Relaxed surfaces of K2CuBi (Cmcm)

Miller indices refer to the conventional cell with roughly a = 10.7 Å, b = 7.8 Å, c = 6.3 Å. A slab's termination, or an adsorbate's site, needn't be the most stable one. Unless it was free, the lattice is the bulk crystal's, which may come from another functional.

A (100) slab (6 Bi, 6 Cu and 12 K atoms), relaxed in r2SCAN:
24
Lattice="6.3891 0 0 0 7.9562 0 0 0 29.8805" pbc="T T F"
K 1.597 2.217 7.849
K 4.792 5.739 7.849
Bi 4.792 2.019 9.541
Bi 1.597 5.938 9.541
Cu 0 0 9.734
Cu 3.195 0 9.734
K 1.597 2.745 11.415
K 4.792 5.211 11.415
K 4.792 1.28 13.127
K 1.597 6.676 13.127
Bi 1.597 1.959 14.94
Cu 0 3.978 14.94
Cu 3.195 3.978 14.94
Bi 4.792 5.997 14.94
K 4.792 1.28 16.753
K 1.597 6.676 16.753
K 1.597 2.745 18.466
K 4.792 5.211 18.466
Cu 0 0 20.147
Cu 3.195 0 20.147
Bi 4.792 2.019 20.34
Bi 1.597 5.938 20.34
K 1.597 2.217 22.032
K 4.792 5.739 22.032

A (310) slab (8 Bi, 8 Cu and 16 K atoms), relaxed in r2SCAN with the first 16 atoms held:
32
Lattice="6.3891 0 0 0 13.0841 0 0 0 30.8149" pbc="T T F"
Bi 4.792 4.809 12.949
K 4.792 12.875 13.234
K 4.792 8.521 13.251
Cu 0 2.967 13.777
Cu 3.195 2.967 13.777
K 1.597 6.143 14.32
K 1.597 10.497 14.303
Bi 1.597 1.125 14.605
Bi 4.792 10.636 16.21
K 4.792 1.264 16.512
K 4.792 5.618 16.495
Cu 0 8.794 17.038
Cu 3.195 8.794 17.038
K 1.597 3.24 17.564
K 1.597 11.97 17.581
Bi 1.597 6.952 17.866
K 1.597 10.563 8.175
Bi 4.792 12.024 9.557
K 4.792 7.219 9.951
Cu 3.475 10.149 10.726
Cu 6.109 10.149 10.726
K 1.597 0.183 11.021
K 1.597 4.535 11.223
Bi 1.597 8.402 11.272
Bi 4.792 3.358 19.543
K 4.792 7.226 19.592
K 4.792 11.578 19.794
Cu 0.28 1.611 20.088
Cu 2.915 1.611 20.088
K 1.597 4.541 20.864
Bi 1.597 12.82 21.258
K 4.792 1.198 22.64
